Relaxed structures: Fm-3m ZrC(100) on I4/mcm Cr5B3(001)

5 cells of ZrC(100) on 2 of Cr5B3(001), with [031] along [110]; the film is strained by +2.7% and +2.7% in the plane and −1.0% along its normal. The learned potential PET-MAD placed the film on the substrate, for up to three pairs of terminations. DFT then relaxed up to 6 Å on each side of the interface, with the rest of the substrate held and the rest of the film rigid, and the same atoms of each slab alone.

The interface (36 B, 25 C, 60 Cr and 25 Zr atoms), relaxed in r2SCAN+rVV10:
146
Lattice="5.4044 5.4044 0 -5.4044 5.4044 0 0 0 38.4" pbc="T T F"
B -2.701 2.704 6.855
B 2.703 2.704 6.855
B -5.402 5.406 6.855
B 0.003 5.405 6.855
Cr -0.975 1.729 7.457
Cr 0.973 3.678 7.458
Cr -1.73 4.433 7.457
Cr 3.675 4.433 7.457
Cr -3.674 6.379 7.456
Cr 1.73 6.379 7.456
Cr -0.975 7.133 7.457
Cr 0.973 9.082 7.458
B 0.624 2.077 8.869
B -0.626 3.327 8.869
B -3.327 4.78 8.871
B 2.077 4.78 8.871
B -2.078 6.029 8.871
B 3.327 6.029 8.871
B 0.624 7.482 8.869
B -0.626 8.731 8.869
Cr 0 0.001 9.014
Cr -2.703 2.703 9.013
Cr 2.701 2.703 9.013
Cr 0 5.405 9.014
Cr -0.925 1.778 10.365
Cr 0.925 3.628 10.365
Cr -1.776 4.48 10.365
Cr 3.628 4.48 10.365
Cr -3.628 6.331 10.365
Cr 1.777 6.331 10.365
Cr -0.925 7.182 10.365
Cr 0.924 9.032 10.365
B 0 0 11.386
B -2.702 2.702 11.386
B 2.702 2.702 11.386
B 0 5.404 11.386
Cr 0.926 1.776 12.406
Cr -0.926 3.629 12.406
Cr -3.629 4.478 12.406
Cr 1.776 4.478 12.406
Cr -1.776 6.331 12.406
Cr 3.629 6.331 12.406
Cr 0.926 7.18 12.406
Cr -0.926 9.033 12.406
Cr 0 0 13.845
B -0.638 2.064 13.845
Cr -2.702 2.702 13.845
Cr 2.702 2.702 13.845
B 0.638 3.34 13.845
B -2.064 4.767 13.845
B 3.34 4.766 13.845
Cr 0 5.404 13.845
B -3.34 6.042 13.845
B 2.064 6.042 13.845
B -0.638 7.469 13.845
B 0.638 8.744 13.845
Cr 0.926 1.776 15.284
Cr -0.926 3.629 15.284
Cr -3.629 4.478 15.284
Cr 1.776 4.478 15.284
Cr -1.776 6.331 15.284
Cr 3.629 6.331 15.284
Cr 0.926 7.18 15.284
Cr -0.926 9.033 15.284
B 0 0 16.306
B -2.702 2.702 16.297
B 2.702 2.702 16.304
B 0 5.404 16.306
Cr -0.931 1.777 17.334
Cr 0.917 3.616 17.319
Cr -1.778 4.474 17.334
Cr 3.616 4.486 17.319
Cr -3.616 6.322 17.319
Cr 1.778 6.335 17.334
Cr -0.918 7.192 17.319
Cr 0.93 9.031 17.334
Cr 0 -0.001 18.707
Cr 0 5.404 18.707
B 0.639 2.078 18.762
Cr -2.702 2.702 18.773
Cr 2.702 2.702 18.754
B -0.624 3.354 18.811
B -3.354 4.78 18.812
B 2.078 4.764 18.762
B -2.078 6.044 18.762
B 3.354 6.027 18.812
B 0.623 7.454 18.812
B -0.64 8.73 18.762
Cr -0.89 1.819 20.19
Cr 1.003 3.678 20.228
Cr 3.677 4.4 20.228
Cr -1.819 4.515 20.191
Cr 1.82 6.293 20.19
Cr -3.68 6.407 20.227
Cr -1.004 7.129 20.228
Cr 0.889 8.989 20.191
C -2.701 2.701 21.127
C 0.528 1.767 21.758
C 1.772 4.876 21.757
C -1.764 5.929 21.762
C -0.525 9.04 21.76
Zr -2.701 8.105 22.283
Zr -0.575 3.805 22.36
Zr -3.805 4.828 22.36
Zr 3.809 5.976 22.36
Zr 0.574 6.999 22.36
C -0.541 3.771 24.612
C -3.773 4.86 24.612
C 3.774 5.945 24.612
C 0.544 7.033 24.612
C -2.701 8.105 24.566
Zr 0.54 1.625 24.684
Zr -2.701 2.7 24.744
Zr 1.629 4.863 24.684
Zr -1.626 5.942 24.683
Zr -0.538 9.18 24.683
C 0.542 1.619 26.951
C -2.701 2.7 26.951
Zr -0.539 3.781 26.951
Zr -3.782 4.862 26.951
C 1.623 4.862 26.951
C -1.62 5.943 26.951
Zr 3.784 5.943 26.951
Zr 0.542 7.024 26.951
Zr -2.701 8.104 26.951
C -0.539 9.185 26.951
Zr 0.541 1.621 29.251
Zr -2.702 2.702 29.251
C 2.699 2.699 29.285
C -0.544 3.78 29.285
C -3.786 4.861 29.285
Zr 1.622 4.864 29.251
Zr -1.621 5.945 29.251
C 3.78 5.941 29.285
C 0.537 7.022 29.285
Zr -0.54 9.187 29.251
Zr 2.699 2.7 31.511
Zr -0.543 3.781 31.511
Zr -3.786 4.861 31.511
Zr 3.78 5.942 31.511
Zr 0.537 7.023 31.511
C 0.54 1.617 31.578
C 1.621 4.86 31.578
C -1.621 5.941 31.578
C 2.702 8.102 31.578
C -0.541 9.183 31.578

The strained slab of Fm-3m ZrC(100) alone (25 C and 25 Zr atoms), relaxed in r2SCAN+rVV10:
50
Lattice="5.4044 5.4044 0 -5.4044 5.4044 0 0 0 22.4" pbc="T T F"
C 0.539 1.612 6.601
Zr -0.542 3.774 6.636
Zr -3.784 4.855 6.636
C 1.62 4.855 6.601
C -1.622 5.935 6.601
Zr 3.782 5.936 6.636
Zr 0.539 7.017 6.636
Zr -2.703 8.097 6.636
C 2.701 8.097 6.601
C -0.541 9.178 6.601
Zr 0.539 1.612 8.88
C -0.542 3.774 8.858
C -3.784 4.855 8.858
Zr 1.62 4.855 8.88
Zr -1.622 5.936 8.88
C 3.782 5.936 8.858
C 0.539 7.016 8.858
C -2.703 8.097 8.858
Zr 2.701 8.098 8.88
Zr -0.541 9.178 8.88
C 0.539 1.612 11.202
Zr -0.541 3.774 11.202
Zr -3.784 4.855 11.202
C 1.62 4.855 11.202
C -1.622 5.936 11.202
Zr 3.782 5.936 11.202
Zr 0.539 7.017 11.202
Zr -2.703 8.098 11.202
C 2.701 8.098 11.202
C -0.541 9.178 11.202
Zr 0.539 1.614 13.502
C -0.546 3.773 13.536
C -3.788 4.854 13.536
Zr 1.619 4.857 13.502
Zr -1.623 5.938 13.502
C 3.778 5.935 13.536
C 0.535 7.015 13.536
C -2.708 8.096 13.536
Zr 2.7 8.099 13.502
Zr -0.542 9.18 13.502
C 0.538 1.61 15.829
Zr -0.546 3.774 15.762
Zr -3.788 4.855 15.762
C 1.619 4.853 15.829
C -1.624 5.934 15.829
Zr 3.778 5.935 15.762
Zr 0.535 7.016 15.762
Zr -2.708 8.097 15.762
C 2.7 8.095 15.829
C -0.543 9.176 15.829

The interface (36 B, 25 C, 60 Cr and 25 Zr atoms), relaxed in r2SCAN+rVV10:
146
Lattice="5.4044 5.4044 0 -5.4044 5.4044 0 0 0 38.4" pbc="T T F"
B -2.702 2.704 6.806
B 2.702 2.704 6.806
Cr -0.98 1.786 7.52
Cr 0.975 3.618 7.519
Cr -1.786 4.428 7.518
Cr 3.618 4.428 7.518
Cr -3.619 6.38 7.518
Cr 1.785 6.38 7.518
Cr -0.98 7.19 7.52
Cr 0.975 9.023 7.519
Cr 0.001 0.001 8.835
Cr 0.001 5.405 8.835
B 0.626 2.072 8.885
B -0.626 3.333 8.885
B -3.332 4.778 8.886
B 2.072 4.778 8.886
B -2.072 6.028 8.887
B 3.332 6.028 8.887
B 0.626 7.477 8.885
B -0.626 8.737 8.885
Cr -2.702 2.703 8.967
Cr 2.702 2.703 8.967
Cr -0.921 1.77 10.356
Cr 0.921 3.635 10.356
Cr -1.768 4.483 10.357
Cr 3.636 4.483 10.357
Cr -3.635 6.326 10.356
Cr 1.769 6.326 10.356
Cr -0.921 7.175 10.356
Cr 0.921 9.04 10.356
B 0.001 0.001 11.382
B -2.701 2.702 11.367
B 0.001 5.405 11.382
B -2.701 8.106 11.367
Cr 0.926 1.776 12.387
Cr -0.926 3.629 12.387
Cr -3.629 4.478 12.387
Cr 1.776 4.478 12.387
Cr -1.776 6.331 12.387
Cr 3.629 6.331 12.387
Cr 0.926 7.18 12.387
Cr -0.926 9.033 12.387
Cr 0 0 13.826
B -0.638 2.064 13.826
Cr -2.702 2.702 13.826
Cr 2.702 2.702 13.826
B 0.638 3.34 13.826
B -2.064 4.767 13.826
B 3.34 4.766 13.826
Cr 0 5.404 13.826
B -3.34 6.042 13.826
B 2.064 6.042 13.826
B -0.638 7.469 13.826
B 0.638 8.744 13.826
Cr 0.926 1.776 15.265
Cr -0.926 3.629 15.265
Cr -3.629 4.478 15.265
Cr 1.776 4.478 15.265
Cr -1.776 6.331 15.265
Cr 3.629 6.331 15.265
Cr 0.926 7.18 15.265
Cr -0.926 9.033 15.265
B 0 0 16.272
B -2.702 2.702 16.285
B 2.702 2.702 16.285
B 0 5.404 16.278
Cr -0.912 1.784 17.29
Cr 0.922 3.635 17.318
Cr -1.77 4.482 17.318
Cr 3.62 4.493 17.29
Cr -3.62 6.316 17.29
Cr 1.77 6.327 17.318
Cr -0.923 7.174 17.318
Cr 0.911 9.024 17.29
Cr 0 0 18.732
Cr -2.703 2.702 18.705
Cr 2.702 2.702 18.705
B 0.606 2.077 18.755
B -0.645 3.337 18.778
B -3.327 4.798 18.755
B 2.067 4.759 18.778
Cr 0 5.404 18.799
B -2.068 6.049 18.778
B 3.327 6.011 18.755
B 0.645 7.472 18.778
B -0.607 8.731 18.755
Cr -1.03 1.71 20.135
Cr 3.694 4.375 20.135
Cr -3.695 6.433 20.135
Cr 1.029 9.099 20.134
Cr 0.917 3.632 20.198
Cr -1.773 4.486 20.198
Cr 1.772 6.322 20.198
Cr -0.918 7.177 20.199
B 2.701 2.702 21.064
B 2.701 8.106 21.064
C -0.001 5.404 21.151
C 1.28 2.226 21.864
C -3.179 4.123 21.864
C 3.177 6.685 21.865
C -1.283 8.582 21.866
Zr 5.403 5.404 22.227
Zr -0.873 3.283 22.45
Zr 2.12 4.532 22.45
Zr -2.122 6.276 22.45
Zr 0.87 7.525 22.45
C 5.403 5.404 24.59
Zr 1.109 2.14 24.741
C -1.077 3.234 24.686
Zr -3.266 4.294 24.74
C 2.168 4.328 24.685
C -2.171 6.479 24.685
Zr 3.263 6.514 24.74
C 1.074 7.573 24.685
Zr -1.111 8.668 24.74
Zr -0.001 5.404 24.84
C 1.079 2.161 27.018
Zr -1.082 3.242 27.018
C -3.244 4.323 27.018
Zr 2.16 4.323 27.018
C -0.001 5.404 27.018
Zr 5.403 5.404 27.018
Zr -2.163 6.485 27.018
C 3.241 6.485 27.018
Zr 1.079 7.566 27.018
C -1.082 8.646 27.018
Zr 1.081 2.16 29.318
Zr -3.242 4.322 29.318
Zr 0.001 5.403 29.318
Zr 3.243 6.484 29.318
Zr -1.08 8.646 29.318
C -1.084 3.238 29.352
C 2.159 4.319 29.352
C -2.164 6.48 29.352
C 1.078 7.561 29.352
C -0.003 10.804 29.352
C 1.077 2.16 31.645
Zr -1.083 3.238 31.579
C -3.246 4.322 31.645
Zr 2.16 4.319 31.579
C -0.004 5.402 31.645
Zr -2.164 6.481 31.579
C 3.239 6.483 31.645
Zr 1.079 7.561 31.579
C -1.084 8.645 31.645
Zr -0.002 10.804 31.579

The interface (36 B, 25 C, 60 Cr and 25 Zr atoms), relaxed in r2SCAN+rVV10:
146
Lattice="5.4044 5.4044 0 -5.4044 5.4044 0 0 0 38.4" pbc="T T F"
Cr 0.933 1.769 7.076
Cr -0.932 3.633 7.075
Cr -3.636 4.48 7.074
Cr 1.768 4.48 7.074
Cr -1.774 6.336 7.076
Cr 3.63 6.336 7.076
Cr 0.933 7.173 7.076
Cr -0.932 9.037 7.075
Cr -2.7 2.705 8.35
Cr 2.704 2.704 8.35
Cr 0.002 0.001 8.35
B -0.628 2.074 8.428
B 0.629 3.33 8.428
B -2.073 4.778 8.429
B 3.332 4.777 8.429
Cr 0.002 5.405 8.35
B -3.329 6.034 8.432
B 2.075 6.034 8.432
B -0.628 7.479 8.428
B 0.629 8.734 8.428
Cr 0.929 1.774 9.895
Cr -0.929 3.632 9.894
Cr -3.631 4.475 9.894
Cr 1.774 4.475 9.894
Cr -1.772 6.335 9.895
Cr 3.632 6.335 9.895
Cr 0.93 7.178 9.895
Cr -0.929 9.036 9.894
B -2.701 2.703 10.909
B 2.703 2.703 10.909
B -5.403 5.404 10.908
B 0.001 5.404 10.908
Cr -0.926 1.776 11.92
Cr 0.926 3.629 11.92
Cr -1.776 4.478 11.92
Cr 3.629 4.478 11.92
Cr -3.629 6.331 11.92
Cr 1.776 6.331 11.92
Cr -0.926 7.18 11.92
Cr 0.926 9.033 11.92
Cr 0 0 13.359
B 0.638 2.064 13.359
Cr -2.702 2.702 13.359
Cr 2.702 2.702 13.359
B -0.638 3.34 13.359
B -3.34 4.767 13.359
B 2.064 4.766 13.359
Cr 0 5.404 13.359
B -2.064 6.042 13.359
B 3.34 6.042 13.359
B 0.638 7.469 13.359
B -0.638 8.744 13.359
Cr -0.926 1.776 14.798
Cr 0.926 3.629 14.798
Cr -1.776 4.478 14.798
Cr 3.629 4.478 14.798
Cr -3.629 6.331 14.798
Cr 1.776 6.331 14.798
Cr -0.926 7.18 14.798
Cr 0.926 9.033 14.798
B 0 0 15.773
B -2.702 2.702 15.806
B 2.702 2.702 15.806
B 0 5.404 15.816
Cr 0.924 1.803 16.82
Cr -3.602 4.48 16.82
Cr 3.601 6.328 16.82
Cr -0.924 9.005 16.82
Cr -0.921 3.634 16.866
Cr 1.77 4.483 16.866
Cr -1.77 6.325 16.866
Cr 0.921 7.174 16.866
Cr 0 -0.001 18.003
B -0.615 2.074 18.295
Cr -2.702 2.702 18.26
Cr 2.702 2.702 18.26
B 0.636 3.33 18.344
B -2.074 4.767 18.344
B 3.33 4.789 18.295
Cr 0 5.404 18.349
B -3.331 6.019 18.295
B 2.074 6.04 18.344
B -0.637 7.478 18.343
B 0.615 8.734 18.295
Cr 1.037 1.694 19.73
Cr -0.945 3.602 19.74
Cr -3.71 4.366 19.731
Cr 1.801 4.459 19.74
Cr -1.802 6.348 19.74
Cr 3.709 6.441 19.73
Cr 0.944 7.205 19.74
Cr -1.038 9.113 19.73
B 5.404 5.404 19.941
B 2.702 2.701 20.688
B -0.001 5.403 20.724
B 2.702 8.105 20.688
C -1.279 2.287 21.462
C 3.116 4.125 21.463
C -3.117 6.681 21.461
C 1.277 8.52 21.462
Zr 0.865 3.28 22.134
Zr -2.124 4.537 22.134
Zr 5.402 5.402 22.107
Zr 2.122 6.269 22.134
Zr -0.867 7.526 22.134
C -0.001 5.403 22.301
C 1.088 3.207 24.401
C -2.197 4.314 24.401
C 5.403 5.403 24.369
C 2.194 6.492 24.401
C -1.09 7.598 24.401
Zr -1.117 2.142 24.498
Zr 3.259 4.286 24.498
Zr -0.001 5.403 24.47
Zr -3.261 6.519 24.498
Zr 1.115 8.663 24.498
C -1.082 2.16 26.752
Zr 1.08 3.241 26.752
Zr -2.163 4.322 26.752
C 3.241 4.322 26.752
C -0.001 5.403 26.752
Zr 5.403 5.403 26.752
C -3.244 6.483 26.752
Zr 2.161 6.483 26.752
Zr -1.082 7.564 26.752
C 1.08 8.645 26.752
Zr -1.083 2.162 29.052
C 1.075 3.239 29.087
C -2.167 4.32 29.087
Zr 3.241 4.323 29.052
Zr -0.002 5.404 29.052
C 5.399 5.401 29.087
Zr -3.245 6.485 29.052
C 2.156 6.482 29.087
C -1.086 7.563 29.087
Zr 1.079 8.647 29.052
Zr 1.076 3.24 31.313
Zr -2.167 4.321 31.313
Zr 5.399 5.402 31.313
Zr 2.156 6.483 31.313
Zr -1.086 7.564 31.313
C -1.083 2.158 31.379
C 3.24 4.319 31.379
C -0.003 5.4 31.379
C -3.245 6.481 31.379
C 1.078 8.643 31.379
